Relaxed point defects in LiAlGe2P4 (I-4)

Each is one defect in a periodic cell, named by the atoms that it adds and removes. Nearby atoms may have rearranged, and its site needn't be the most stable one. Unless it was free, the lattice is the bulk crystal's, which may come from another functional.

One interstitial P atom (Al6Ge12Li6P25, charge -2, atomic moments summing to 0.4 μB), loosely relaxed in r2SCAN:
49
Lattice="2.7435 -8.2304 -5.3627 2.7435 8.2304 -5.3627 8.2304 -2.7435 5.3627" pbc="T T T"
Al 5.475 -2.719 -8.056
Ge 8.184 -0.002 -8.055
P 4.214 -4.163 -6.698
P 6.84 -1.342 -6.682
P 4.145 1.309 -6.734
Ge 5.571 -5.484 -5.366
Li 2.743 -2.852 -5.364
Li 8.242 -2.764 -5.366
Ge 5.448 -0.038 -5.358
Li 8.186 2.729 -5.371
Ge 5.381 5.471 -5.408
Ge 10.737 -0.104 -5.196
P 4.058 4.1 -4.065
P 4.182 -6.806 -4.045
P 6.921 -4.19 -3.972
P 12.361 -4.019 -4.037
P 4.155 -1.439 -4.009
P 6.771 1.339 -4.022
P 9.428 -1.379 -3.811
Al 8.308 -5.639 -2.699
Al 2.728 -5.503 -2.724
Ge 5.526 -2.804 -2.678
Ge 10.936 -2.774 -2.664
Al 2.787 -0.062 -2.682
Ge 5.415 2.729 -2.718
Al 8.084 0.031 -2.536
P 6.809 4.206 -1.561
P 1.316 -1.431 -1.403
P 9.531 1.514 -1.361
P 6.825 -6.938 -1.318
P 9.619 -4.169 -1.334
P 4.049 -4.089 -1.342
P 4.142 1.353 -1.323
P 6.801 -1.457 -1.198
P 9.232 -9.907 -0.928
Li 10.98 0.052 -0.184
Ge 8.252 3.045 -0.184
Ge 8.306 -2.787 -0.014
Li 0.111 0.03 0
Li 5.552 0.047 0.174
P 7.041 1.66 1.119
P 9.847 -1.503 1.161
P 3.942 -1.342 1.219
P 9.486 -6.938 1.309
P 6.909 -4.11 1.278
Ge 8.68 0.257 2.196
Al 5.484 -2.647 2.499
Ge 8.195 -5.51 2.601
P 6.619 -0.505 2.652

One interstitial Al atom (Al7Ge12Li6P24, charge +3), relaxed in r2SCAN:
49
Lattice="2.7435 -8.2304 -5.3627 2.7435 8.2304 -5.3627 8.2304 -2.7435 5.3627" pbc="T T T"
Al 5.492 -2.738 -8.065
Ge 8.009 -0.028 -8.051
P 4.122 1.351 -6.694
P 4.187 -4.104 -6.612
P 6.789 -1.352 -6.639
Li 8.224 -2.734 -5.383
Li 2.769 2.779 -5.368
Ge 5.547 -5.482 -5.347
Li 2.756 -2.743 -5.341
Ge 5.443 0.017 -5.342
Ge 10.951 -0.007 -5.208
P 4.108 -6.828 -4.1
P 6.835 1.36 -4.064
P 6.842 -4.093 -4.023
P 12.265 -4.141 -4.017
P 4.147 -1.37 -4.021
P 9.6 -1.408 -4.008
P 4.183 4.15 -4.038
Al 8.226 -8.234 -2.881
Al 2.739 -5.487 -2.685
Ge 5.496 -2.719 -2.692
Ge 10.976 -2.724 -2.654
Al 2.759 -0.012 -2.684
Al 8.207 0.002 -2.688
Ge 5.491 2.715 -2.732
Ge 10.967 2.74 -2.682
Al 8.188 5.299 -2.684
Al 8.283 -5.292 -2.624
P 9.532 -9.503 -1.398
P 6.907 -6.969 -1.414
P 4.142 -4.082 -1.366
P 4.11 1.427 -1.353
P 1.357 -1.394 -1.345
P 6.874 -1.416 -1.326
P 9.602 1.388 -1.346
P 6.796 4.031 -1.307
P 9.654 -4.022 -1.237
Ge 2.705 -2.802 -0.122
Li 5.494 0.014 -0.125
Ge 8.268 2.767 -0.084
Li 5.5 -5.496 -0.044
Ge 8.232 -2.704 0.022
Li 10.909 5.45 -0.03
P 9.581 -6.835 1.341
P 6.912 -4.133 1.296
P 9.613 -1.367 1.323
P 3.986 -1.432 1.404
P 6.992 1.441 1.459
Ge 8.445 0.028 2.733

One interstitial Al atom (Al7Ge12Li6P24, charge +2, atomic moments summing to 0.4 μB), relaxed in r2SCAN:
49
Lattice="2.7435 -8.2304 -5.3627 2.7435 8.2304 -5.3627 8.2304 -2.7435 5.3627" pbc="T T T"
Al 5.498 -2.729 -8.069
Ge 8.013 0.014 -8.106
Al 5.478 2.746 -8.026
P 4.17 -4.107 -6.66
P 6.803 -1.328 -6.669
P 4.119 1.34 -6.686
Ge 5.506 -5.47 -5.354
Li 8.225 -2.725 -5.394
Li 2.776 2.785 -5.381
Li 2.758 -2.754 -5.346
Ge 5.443 0 -5.343
Ge 10.96 -0.001 -5.199
P 4.04 -6.792 -4.117
P 6.822 -4.083 -4.033
P 12.266 -4.129 -4.023
P 4.143 -1.377 -4.006
P 9.596 -1.403 -3.986
P 6.82 1.352 -4.049
P 4.185 4.149 -4.042
Al 8.227 -8.234 -2.848
Ge 5.487 -2.73 -2.677
Al 2.762 -0.018 -2.669
Al 8.204 -0.003 -2.674
Ge 5.488 2.726 -2.717
Al 8.238 5.317 -2.708
Al 8.242 -5.315 -2.633
Ge 10.968 -2.734 -2.648
P 9.561 -9.508 -1.404
P 6.882 -6.96 -1.404
P 4.136 -4.087 -1.336
P 9.637 -4.048 -1.254
P 1.36 -1.397 -1.324
P 6.874 -1.423 -1.314
P 4.102 1.435 -1.339
P 9.6 1.396 -1.346
P 6.825 4.051 -1.324
Ge 2.729 -2.773 -0.087
Li 5.498 0.021 -0.118
Ge 8.261 2.766 -0.074
Li 5.495 -5.511 -0.024
Ge 8.241 -2.722 0.023
Li 10.9 5.456 -0.038
P 6.934 -4.161 1.298
P 9.649 -1.39 1.301
P 9.598 -6.84 1.368
P 4.053 -1.427 1.4
P 6.964 1.438 1.444
Ge 8.242 -5.495 2.681
Ge 8.435 -0.004 2.687

One interstitial Ge atom (Al6Ge13Li6P24, charge +4), relaxed in r2SCAN:
49
Lattice="2.7435 -8.2304 -5.3627 2.7435 8.2304 -5.3627 8.2304 -2.7435 5.3627" pbc="T T T"
Al 5.494 -2.734 -8.055
Ge 7.914 -0.037 -8.05
P 4.118 1.368 -6.699
P 4.23 -4.084 -6.568
P 6.752 -1.354 -6.611
Li 8.222 -2.731 -5.401
Ge 5.573 -5.482 -5.323
Li 2.765 -2.74 -5.335
Ge 5.414 0.027 -5.334
Li 2.807 2.819 -5.35
Ge 10.939 -0.015 -5.193
P 4.079 -6.83 -4.138
P 6.842 1.352 -4.081
P 12.224 -4.177 -3.996
P 6.85 -4.073 -4.011
P 4.135 -1.361 -4.009
P 9.591 -1.421 -4.008
P 4.239 4.195 -4.013
P 9.825 -6.698 -3.778
Ge 8.236 -8.242 -3.029
Al 2.725 -5.488 -2.709
Ge 5.493 -2.702 -2.691
Al 2.753 -0.013 -2.674
Al 8.201 -0.008 -2.694
Ge 5.51 2.697 -2.732
Ge 10.964 2.728 -2.697
Al 8.184 5.222 -2.669
Al 8.277 -5.214 -2.573
Ge 10.965 -2.715 -2.638
P 9.493 -9.451 -1.465
P 6.939 -7.043 -1.508
P 4.149 -4.097 -1.399
P 1.334 -1.395 -1.356
P 4.107 1.429 -1.352
P 9.617 1.361 -1.36
P 6.882 -1.419 -1.314
P 6.786 3.999 -1.283
P 9.668 -3.99 -1.187
Ge 2.704 -2.813 -0.187
Li 5.503 0.025 -0.169
Li 5.505 -5.493 -0.064
Ge 8.277 2.735 -0.116
Li 10.859 5.412 -0.043
Ge 8.242 -2.674 0.052
P 9.574 -6.831 1.32
P 6.921 -4.139 1.28
P 9.642 -1.34 1.331
P 3.905 -1.521 1.49
Ge 8.529 0.038 2.779

One interstitial Ge atom (Al6Ge13Li6P24, charge +2), loosely relaxed in r2SCAN:
49
Lattice="2.7435 -8.2304 -5.3627 2.7435 8.2304 -5.3627 8.2304 -2.7435 5.3627" pbc="T T T"
Al 5.514 -2.69 -8.06
Al 5.47 2.728 -8.021
P 6.873 -1.309 -6.697
P 4.112 1.32 -6.669
P 4.15 -4.005 -6.604
Li 8.213 -2.714 -5.351
Li 13.681 -2.732 -5.371
Ge 5.501 0.007 -5.357
Ge 5.45 -5.395 -5.305
Li 2.731 -2.719 -5.25
Ge 10.941 0.015 -5.313
Li 2.783 2.748 -5.314
Li 8.198 2.754 -5.319
P 12.281 -4.144 -4.05
P 4.137 -6.832 -4.038
P 6.839 -4.084 -3.995
P 9.628 -1.383 -4.011
P 4.175 -1.336 -3.999
P 6.809 1.367 -3.994
P 4.189 4.193 -4.045
Ge 5.474 -8.151 -2.653
Ge 5.446 -2.765 -2.676
Ge 10.994 -2.746 -2.687
Al 2.707 -0.001 -2.708
Al 8.262 0.027 -2.681
Ge 5.471 2.78 -2.715
Al 8.188 -5.496 -2.648
Ge 10.998 2.707 -2.647
Al 8.205 5.353 -2.556
P 3.919 1.597 -1.457
P 9.686 -4.162 -1.363
P 9.543 -9.521 -1.315
P 6.842 -6.869 -1.279
P 4.11 -4.087 -1.314
P 6.957 -1.505 -1.333
P 1.364 -1.382 -1.33
P 9.628 1.376 -1.3
P 6.799 4.018 -1.251
Li 5.297 0.169 -0.434
Ge 2.749 -2.72 -0.06
Ge 8.336 -2.898 0.001
Ge 8.243 2.698 -0.025
Ge 6.508 -1.094 1.148
P 9.556 -1.372 1.326
P 9.565 -6.88 1.357
P 6.906 -4.166 1.38
P 4.063 -1.404 1.402
P 6.929 1.345 1.395
Ge 8.366 0.048 2.84

One interstitial Ge atom (Al6Ge13Li6P24, charge +3, atomic moments summing to 0.5 μB), relaxed in r2SCAN:
49
Lattice="2.7435 -8.2304 -5.3627 2.7435 8.2304 -5.3627 8.2304 -2.7435 5.3627" pbc="T T T"
Al 5.492 -2.735 -8.067
Ge 7.972 -0.016 -8.075
Al 5.475 2.735 -8.051
P 4.121 1.347 -6.694
P 4.204 -4.094 -6.609
P 6.78 -1.347 -6.647
Li 8.227 -2.729 -5.399
Li 2.779 2.787 -5.387
Ge 5.544 -5.471 -5.332
Li 2.758 -2.749 -5.338
Ge 5.431 0.007 -5.341
Ge 10.943 -0.01 -5.202
P 4.075 -6.821 -4.123
P 6.825 1.347 -4.061
P 6.837 -4.069 -4.017
P 12.259 -4.139 -4.021
P 4.14 -1.374 -4.009
P 9.593 -1.411 -3.996
P 4.179 4.141 -4.031
Ge 8.227 -8.225 -2.943
Ge 5.485 -2.717 -2.676
Ge 10.972 -2.725 -2.651
Al 2.764 -0.018 -2.668
Al 8.199 -0.007 -2.683
Ge 5.487 2.704 -2.725
Al 8.207 5.274 -2.701
Al 8.259 -5.253 -2.598
P 9.541 -9.493 -1.418
P 6.887 -6.973 -1.429
P 4.134 -4.097 -1.364
P 9.605 1.382 -1.36
P 1.346 -1.403 -1.348
P 6.875 -1.418 -1.307
P 4.106 1.429 -1.333
P 6.802 4.028 -1.317
P 9.658 -4.013 -1.221
Ge 2.684 -2.821 -0.136
Li 5.516 0.038 -0.126
Ge 8.282 2.771 -0.107
Li 5.486 -5.494 -0.023
Ge 8.25 -2.693 0.038
Li 10.904 5.437 -0.039
P 9.585 -6.846 1.341
P 6.935 -4.147 1.283
P 9.652 -1.363 1.324
P 3.96 -1.476 1.414
P 7.054 1.514 1.523
Ge 8.232 -5.503 2.667
Ge 8.489 0.021 2.737

One interstitial Ge atom (Al6Ge13Li6P24, charge +1, atomic moments summing to 0.4 μB), loosely relaxed in r2SCAN:
49
Lattice="2.7435 -8.2304 -5.3627 2.7435 8.2304 -5.3627 8.2304 -2.7435 5.3627" pbc="T T T"
Al 5.52 -2.677 -8.054
Al 5.471 2.729 -8.022
P 4.134 -4.032 -6.661
P 6.876 -1.283 -6.694
P 4.116 1.338 -6.651
Ge 5.424 -5.39 -5.325
Li 2.745 -2.731 -5.285
Li 8.208 -2.696 -5.345
Ge 5.492 0.002 -5.348
Ge 10.961 0.011 -5.321
Li 8.222 2.738 -5.299
Li 2.77 2.757 -5.305
P 4.108 -6.798 -4.037
P 6.817 -4.08 -4.005
P 12.315 -4.097 -4.049
P 9.633 -1.367 -3.993
P 4.163 -1.347 -3.995
P 6.795 1.364 -3.982
P 4.2 4.195 -4.037
Ge 5.46 -8.116 -2.674
Al 8.2 -5.486 -2.668
Ge 5.436 -2.776 -2.662
Ge 11.01 -2.734 -2.674
Al 2.707 -0.008 -2.689
Al 8.254 0.033 -2.656
Ge 11.022 2.664 -2.654
Ge 5.47 2.783 -2.69
Al 8.227 5.332 -2.597
P 9.671 -4.15 -1.366
P 3.93 1.579 -1.435
P 9.547 -9.537 -1.326
P 6.863 -6.858 -1.284
P 4.117 -4.114 -1.3
P 6.937 -1.509 -1.319
P 1.377 -1.411 -1.321
P 9.611 1.391 -1.277
P 6.809 4.05 -1.258
Li 5.309 0.199 -0.377
Ge 8.335 -2.903 0.017
Ge 2.78 -2.722 -0.045
Ge 8.251 2.745 -0.001
Ge 6.428 -1.22 1.112
P 9.565 -1.385 1.332
P 6.882 1.373 1.319
P 9.603 -6.899 1.352
P 6.937 -4.194 1.412
P 4.071 -1.414 1.426
Ge 8.295 0.054 2.761
Li 8.223 -2.72 5.328

P in place of one Li atom (Al6Ge12Li5P25, charge +2), loosely relaxed in r2SCAN:
48
Lattice="2.7435 -8.2304 -5.3627 2.7435 8.2304 -5.3627 8.2304 -2.7435 5.3627" pbc="T T T"
Al 5.603 -2.749 -8.098
Ge 8.19 -0.077 -8.093
Al 5.378 2.732 -8.101
P 4.128 -4.102 -6.765
P 6.843 -1.331 -6.683
P 4.095 1.355 -6.672
Ge 5.459 -5.489 -5.495
Li 8.211 -2.779 -5.373
Ge 5.452 -0.009 -5.353
Ge 10.764 0.213 -5.343
Li 2.722 2.728 -5.286
Ge 5.686 5.305 -5.329
Li 8.241 2.769 -5.219
P 4.016 -6.952 -4.189
P 6.747 -4.169 -4.1
P 12.412 -4.027 -4.115
P 9.575 -1.324 -4.059
P 4.117 -1.405 -4.036
P 6.809 1.324 -4.015
P 4.23 4.067 -4.034
Al 8.206 -5.452 -2.742
Ge 5.483 -2.778 -2.711
Ge 10.964 -2.627 -2.717
Al 2.772 -0.023 -2.65
Ge 5.509 2.698 -2.664
Al 8.184 -0.032 -2.643
Ge 10.982 2.764 -2.599
Al 8.26 5.518 -2.595
P 6.694 -6.764 -1.436
P 4.202 -4.24 -1.412
P 9.609 -4.056 -1.403
P 6.83 -1.46 -1.303
P 4.131 1.376 -1.313
P 9.617 1.371 -1.313
P 6.87 4.067 -1.325
P 9.465 -9.367 -1.161
P 1.544 -1.531 -1.154
Li 10.952 -5.482 -0.055
Ge 8.272 2.747 -0.07
Ge 8.254 -2.747 0.009
Li 5.538 0.025 0.032
P 9.509 -6.78 1.331
P 4.152 -1.398 1.349
P 6.957 1.44 1.343
P 6.942 -4.063 1.429
P 9.551 -1.405 1.407
Ge 8.225 0.021 2.699
P 8.223 -2.775 5.159

P in place of one Li atom (Al6Ge12Li5P25, charge +4), loosely relaxed in r2SCAN:
48
Lattice="2.7435 -8.2304 -5.3627 2.7435 8.2304 -5.3627 8.2304 -2.7435 5.3627" pbc="T T T"
Al 5.585 -2.756 -8.012
Ge 8.24 -0.115 -7.985
Al 5.366 2.795 -8.015
P 4.106 -4.107 -6.703
P 4.112 1.34 -6.671
P 6.842 -1.347 -6.617
Ge 5.494 -5.465 -5.472
P 13.71 -2.73 -5.353
Li 2.76 2.774 -5.37
Li 8.147 -2.866 -5.299
Ge 5.454 0.01 -5.329
Ge 10.92 -0.005 -5.252
Ge 5.505 5.483 -5.253
P 4.088 -6.886 -4.083
P 12.378 -4.08 -4.096
P 6.829 1.378 -4.064
P 4.109 -1.376 -4.026
P 9.582 -1.415 -4.046
P 4.158 4.103 -4.015
P 6.687 -4.232 -3.938
Al 8.267 -5.491 -2.694
Ge 5.449 -2.704 -2.667
Ge 10.959 -2.651 -2.666
Al 8.185 -0.012 -2.708
Al 2.781 0.084 -2.711
Ge 5.517 2.726 -2.697
Ge 10.855 2.75 -2.729
Al 8.222 5.392 -2.708
P 6.934 -6.964 -1.375
P 9.636 -4.08 -1.366
P 4.024 -4.003 -1.358
P 9.615 1.368 -1.365
P 9.659 -9.606 -1.267
P 6.848 -1.406 -1.33
P 1.316 -1.334 -1.259
P 4.146 1.407 -1.325
P 6.845 4.076 -1.32
Li 5.467 -5.501 -0.11
Ge 8.251 -2.732 -0.057
Ge 8.252 2.711 -0.118
Li 10.959 -5.474 -0.013
Li 5.547 0.049 0.022
P 9.544 -6.805 1.324
P 6.885 -4.103 1.25
P 9.596 -1.383 1.278
P 4.128 -1.348 1.353
P 6.993 1.421 1.355
Ge 8.366 0.009 2.629

P in place of one Li atom (Al6Ge12Li5P25, charge -2), loosely relaxed in r2SCAN:
48
Lattice="2.7435 -8.2304 -5.3627 2.7435 8.2304 -5.3627 8.2304 -2.7435 5.3627" pbc="T T T"
Al 5.633 -2.578 -8.181
P 4.367 -3.985 -6.817
P 6.962 -1.33 -6.702
P 4.213 1.261 -6.73
Li 2.89 2.774 -5.523
Ge 5.462 -5.482 -5.432
Li 2.768 -2.915 -5.359
Ge 5.528 -0.104 -5.367
Li 8.192 -2.818 -5.298
Li 8.202 2.809 -5.174
Ge 10.692 0.081 -5.045
P 3.764 -6.855 -4.553
P 12.357 -3.972 -4.156
P 4.206 4.096 -4.063
P 6.877 -4.344 -3.959
P 4.217 -1.507 -4.005
P 6.806 1.286 -3.973
P 9.502 -1.443 -3.798
Ge 5.382 -8.044 -2.767
Al 2.725 -5.556 -2.824
Ge 5.561 -2.905 -2.661
Al 2.8 -0.138 -2.666
Ge 5.471 2.693 -2.659
Ge 10.988 -2.833 -2.622
Al 8.066 5.534 -2.593
Al 8.282 -5.738 -2.531
Al 8.146 -0.042 -2.507
Ge 10.972 2.825 -2.534
P 8.925 -9.018 -1.518
P 4.149 -4.258 -1.387
P 9.603 -4.188 -1.268
P 4.111 1.351 -1.313
P 9.569 1.434 -1.262
P 6.83 3.998 -1.265
P 6.723 -6.861 -1.171
P 6.812 -1.519 -1.211
P 1.383 -1.361 -1.144
Ge 2.818 -2.829 -0.081
Ge 8.28 -2.804 0.065
Li 5.489 -0.036 0.111
Ge 8.232 2.723 0.111
P 9.888 -1.488 1.126
P 3.999 -1.417 1.334
P 9.463 -6.818 1.47
P 6.895 -4.021 1.501
P 7.046 1.213 1.469
Ge 8.745 -0.049 2.601
P 8.121 -1.638 4.189

P in place of one Li atom (Al6Ge12Li5P25, charge +3, atomic moments summing to 0.5 μB), loosely relaxed in r2SCAN:
48
Lattice="2.7435 -8.2304 -5.3627 2.7435 8.2304 -5.3627 8.2304 -2.7435 5.3627" pbc="T T T"
Al 5.593 -2.758 -8.044
Ge 8.218 -0.092 -8.035
Al 5.379 2.766 -8.046
P 4.114 -4.111 -6.728
P 4.103 1.35 -6.667
P 6.845 -1.337 -6.649
Ge 5.472 -5.484 -5.475
Li 8.186 -2.815 -5.341
Ge 5.454 0 -5.34
Ge 10.848 0.101 -5.301
Li 2.737 2.749 -5.324
Li 8.224 2.749 -5.334
Ge 5.586 5.397 -5.286
P 4.051 -6.922 -4.117
P 12.395 -4.055 -4.086
P 9.585 -1.369 -4.05
P 6.724 -4.193 -4.03
P 4.116 -1.393 -4.033
P 6.818 1.35 -4.037
P 4.19 4.082 -4.019
Al 8.232 -5.472 -2.721
Ge 5.467 -2.745 -2.69
Ge 10.959 -2.642 -2.681
Al 2.78 0.032 -2.689
Al 8.186 -0.021 -2.674
Ge 5.513 2.709 -2.676
Ge 10.917 2.749 -2.669
Al 8.235 5.455 -2.667
P 6.812 -6.861 -1.4
P 4.114 -4.116 -1.375
P 9.619 -4.073 -1.383
P 9.537 -9.462 -1.258
P 6.839 -1.434 -1.319
P 4.135 1.39 -1.317
P 9.616 1.37 -1.337
P 6.859 4.075 -1.326
P 1.448 -1.456 -1.239
Ge 8.266 2.738 -0.094
Li 10.956 -5.478 -0.034
Ge 8.251 -2.742 -0.028
Li 5.545 0.038 0.023
P 9.533 -6.8 1.327
P 6.916 -4.086 1.338
P 4.135 -1.367 1.342
P 9.569 -1.395 1.34
P 6.975 1.439 1.341
Ge 8.292 0.022 2.653
P 8.23 -2.756 5.284

P in place of one Li atom (Al6Ge12Li5P25, charge +1, atomic moments summing to 0.5 μB), loosely relaxed in r2SCAN:
48
Lattice="2.7435 -8.2304 -5.3627 2.7435 8.2304 -5.3627 8.2304 -2.7435 5.3627" pbc="T T T"
Al 5.528 -2.713 -8.11
Ge 8.208 -0.09 -8.1
Al 5.377 2.677 -8.141
P 4.116 -4.092 -6.752
P 6.844 -1.339 -6.705
P 4.096 1.336 -6.683
Ge 5.475 -5.469 -5.497
Li 8.201 -2.747 -5.356
Ge 5.484 0.003 -5.371
Ge 10.773 0.151 -5.354
Li 2.728 2.715 -5.307
Li 8.235 2.777 -5.253
Ge 5.665 5.296 -5.323
P 4.1 -6.97 -4.235
P 6.76 -4.154 -4.083
P 12.36 -3.993 -4.092
P 4.148 -1.383 -4.059
P 9.575 -1.336 -4.013
P 6.82 1.349 -4.01
P 4.194 4.081 -4.019
Al 8.192 -5.462 -2.709
Ge 5.48 -2.769 -2.705
Ge 10.926 -2.713 -2.67
Al 2.793 0.018 -2.713
Ge 5.514 2.73 -2.662
Al 8.197 -0.014 -2.633
Ge 10.978 2.757 -2.599
Al 8.25 5.515 -2.549
P 6.694 -6.797 -1.418
P 4.169 -4.241 -1.434
P 9.544 -4.068 -1.328
P 1.646 -1.523 -1.259
P 6.815 -1.432 -1.301
P 4.136 1.396 -1.336
P 9.605 1.399 -1.277
P 6.855 4.075 -1.284
P 9.499 -9.403 -1.151
P 0.26 -0.005 -0.366
Li 10.941 -5.48 -0.027
Ge 8.193 -2.755 0.027
Li 5.506 0.031 0.032
Ge 8.263 2.772 0
P 9.491 -6.808 1.329
P 4.16 -1.427 1.346
P 9.512 -1.392 1.38
P 6.929 1.425 1.359
P 6.903 -4.071 1.457
Ge 8.205 0.018 2.724

P in place of one Li atom (Al6Ge12Li5P25, charge -1, atomic moments summing to 0.5 μB), loosely relaxed in r2SCAN:
48
Lattice="2.7435 -8.2304 -5.3627 2.7435 8.2304 -5.3627 8.2304 -2.7435 5.3627" pbc="T T T"
Al 5.577 -2.616 -8.186
P 4.335 -4.025 -6.78
P 6.902 -1.339 -6.717
P 4.178 1.267 -6.727
Li 2.87 2.779 -5.501
Ge 5.534 -5.461 -5.431
Li 2.751 -2.904 -5.357
Ge 5.51 -0.071 -5.36
Li 8.189 -2.802 -5.327
Li 8.201 2.817 -5.198
Ge 10.629 0.054 -5.097
P 3.892 -6.823 -4.426
P 12.352 -3.967 -4.156
P 4.202 4.104 -4.062
P 6.908 -4.305 -3.96
P 4.222 -1.509 -4.021
P 6.811 1.305 -3.979
P 9.467 -1.451 -3.81
Ge 5.385 -8.175 -2.775
Al 2.663 -5.525 -2.801
Ge 5.568 -2.885 -2.663
Al 2.825 -0.132 -2.683
Ge 5.483 2.713 -2.664
Al 8.307 -5.723 -2.568
Ge 10.97 -2.831 -2.636
Al 8.092 5.55 -2.573
Al 8.134 -0.033 -2.51
Ge 10.957 2.831 -2.541
P 9.01 -9.012 -1.49
P 4.134 -4.243 -1.404
P 6.679 -6.852 -1.271
P 9.598 -4.18 -1.27
P 4.139 1.354 -1.325
P 9.572 1.434 -1.27
P 6.841 4.012 -1.262
P 6.808 -1.51 -1.204
P 1.413 -1.363 -1.166
Ge 2.813 -2.835 -0.083
Ge 8.278 -2.796 0.061
Li 5.514 -0.004 0.111
Ge 8.242 2.722 0.102
P 9.872 -1.489 1.147
P 4.024 -1.408 1.316
P 9.403 -6.822 1.41
P 6.889 -4.003 1.496
P 7.077 1.208 1.476
Ge 8.724 -0.116 2.666
P 8.169 -1.757 4.324

Li in place of one P atom (Al6Ge12Li7P23, charge +2), loosely relaxed in r2SCAN:
48
Lattice="2.7435 -8.2304 -5.3627 2.7435 8.2304 -5.3627 8.2304 -2.7435 5.3627" pbc="T T T"
Al 5.571 -2.747 -7.948
Al 5.252 3.027 -7.798
P 6.916 -1.235 -6.69
P 4.176 1.323 -6.686
P 4.15 -4.173 -6.629
Li 2.818 -2.681 -5.382
Ge 5.502 -5.544 -5.315
Li 8.251 -2.742 -5.345
Ge 5.56 0.039 -5.307
Li 2.823 2.774 -5.319
Li 3.263 -7.785 -4.818
P 6.78 -4.155 -4.003
P 4.193 -1.328 -4.019
P 9.661 -1.331 -4.015
P 6.873 1.415 -3.975
P 4.216 4.15 -3.97
P 12.399 -4.085 -3.948
Ge 5.463 -8.097 -2.776
Al 8.286 -5.451 -2.657
Ge 5.524 -2.686 -2.674
Ge 10.988 -2.71 -2.675
Al 2.811 0.057 -2.668
Al 8.283 0.042 -2.643
Ge 5.555 2.789 -2.625
P 6.878 -6.845 -1.356
P 4.161 -4.019 -1.286
P 9.64 -4.04 -1.312
P 6.919 -1.387 -1.316
P 1.443 -1.345 -1.279
P 4.167 1.432 -1.284
P 9.684 1.443 -1.287
P 6.949 4.11 -1.261
P 9.683 -9.526 -1.238
Li 10.01 4.538 -0.985
Ge 8.218 -8.208 -0.005
Li 5.543 -5.45 0.045
Ge 8.275 -2.705 0.021
Li 5.561 0.023 -0.005
Ge 2.786 -2.693 0.072
Ge 8.285 2.732 0.079
P 9.591 -6.785 1.267
P 4.115 -1.286 1.339
P 9.616 -1.348 1.345
P 6.928 -4.029 1.392
P 6.939 1.383 1.373
Ge 8.288 -5.446 2.683
Al 5.471 -2.63 2.701
Ge 8.297 0.013 2.703

Li in place of one P atom (Al6Ge12Li7P23, charge +4), relaxed in r2SCAN:
48
Lattice="2.7435 -8.2304 -5.3627 2.7435 8.2304 -5.3627 8.2304 -2.7435 5.3627" pbc="T T T"
Li 5.907 0.401 -8.948
Al 5.619 -2.765 -8.043
Ge 8.573 -0.204 -7.826
Al 5.185 3.187 -7.786
P 4.675 -4.717 -6.872
P 4.286 1.289 -6.857
P 6.875 -1.215 -6.732
Li 3.015 -2.846 -5.604
Li 2.887 2.71 -5.424
Li 8.222 -2.746 -5.335
Ge 5.544 0.094 -5.282
Li 8.201 2.736 -5.312
Ge 5.205 -5.786 -4.708
P 4.171 -1.347 -4.095
P 4.25 4.186 -4.087
P 6.753 -4.165 -4.04
P 9.659 -1.315 -4.039
P 12.302 -4.17 -3.872
P 6.826 1.418 -3.898
Al 2.681 0.013 -2.809
Al 8.286 -5.433 -2.709
Ge 5.535 -2.68 -2.713
Ge 10.91 -2.72 -2.672
Ge 5.547 2.9 -2.652
Al 8.299 0.04 -2.624
P 3.525 1.952 -1.524
P 9.67 -9.487 -1.295
P 6.926 -6.826 -1.29
P 9.621 -4.071 -1.301
P 4.19 -4.008 -1.314
P 6.858 -1.351 -1.334
P 1.457 -1.334 -1.318
P 9.725 1.45 -1.321
P 6.945 4.161 -1.27
Li 10.334 4.852 -0.596
Li 5.401 0.298 -0.226
Ge 8.175 -2.752 -0.052
Ge 8.288 -8.193 0.036
Ge 2.831 -2.652 -0.003
Ge 8.301 2.734 -0.006
P 9.611 -6.69 1.22
P 9.559 -1.394 1.174
P 4.23 -1.261 1.239
P 6.882 -4.073 1.334
P 6.945 1.401 1.313
Ge 8.275 -0.08 2.569
Ge 8.272 -5.384 2.659
Al 5.555 -2.663 2.681

Li in place of one P atom (Al6Ge12Li7P23, charge -2), loosely relaxed in r2SCAN:
48
Lattice="2.7435 -8.2304 -5.3627 2.7435 8.2304 -5.3627 8.2304 -2.7435 5.3627" pbc="T T T"
Ge 8.033 0.002 -8.065
Al 5.512 -2.873 -7.923
P 4.3 1.344 -6.825
P 3.992 -4.132 -6.622
P 6.914 -1.5 -6.577
Ge 5.56 -0.053 -5.412
Li 2.861 2.706 -5.423
Ge 10.957 0.023 -5.342
Ge 5.51 5.494 -5.297
Li 8.135 -3.024 -5.213
Li 2.962 -7.956 -5.055
Ge 4.567 -5.669 -4.844
P 6.964 1.329 -4.151
P 4.144 -1.333 -4.069
P 6.447 -4.379 -4.033
P 12.405 -4.155 -4.002
P 9.674 -1.446 -4.044
P 4.221 4.078 -3.993
Al 2.84 -5.319 -2.893
Al 8.086 -5.515 -2.716
Ge 11.046 -2.769 -2.682
Ge 5.469 -2.744 -2.703
Al 8.284 -0.024 -2.728
Al 2.838 0.12 -2.719
Ge 5.603 2.62 -2.727
P 6.837 -6.997 -1.364
P 9.513 -4.051 -1.404
P 6.851 -1.364 -1.371
P 4.01 1.674 -1.416
P 9.644 -9.549 -1.263
P 4.081 -4.033 -1.336
P 1.441 -1.304 -1.277
P 9.624 1.411 -1.318
P 6.904 4.054 -1.343
Li 5.56 -5.448 -0.095
Li 5.448 0.117 -0.145
Li 10.866 -5.407 -0.021
Ge 8.218 -2.681 -0.033
Ge 8.268 2.75 0.014
Li 2.901 0.289 0.14
P 6.888 -4.043 1.332
P 9.547 -1.325 1.308
P 6.858 1.417 1.307
P 9.468 -6.754 1.369
P 4.116 -1.368 1.406
Ge 8.186 -5.388 2.73
Al 5.521 -2.716 2.73
Ge 8.198 0.068 2.699
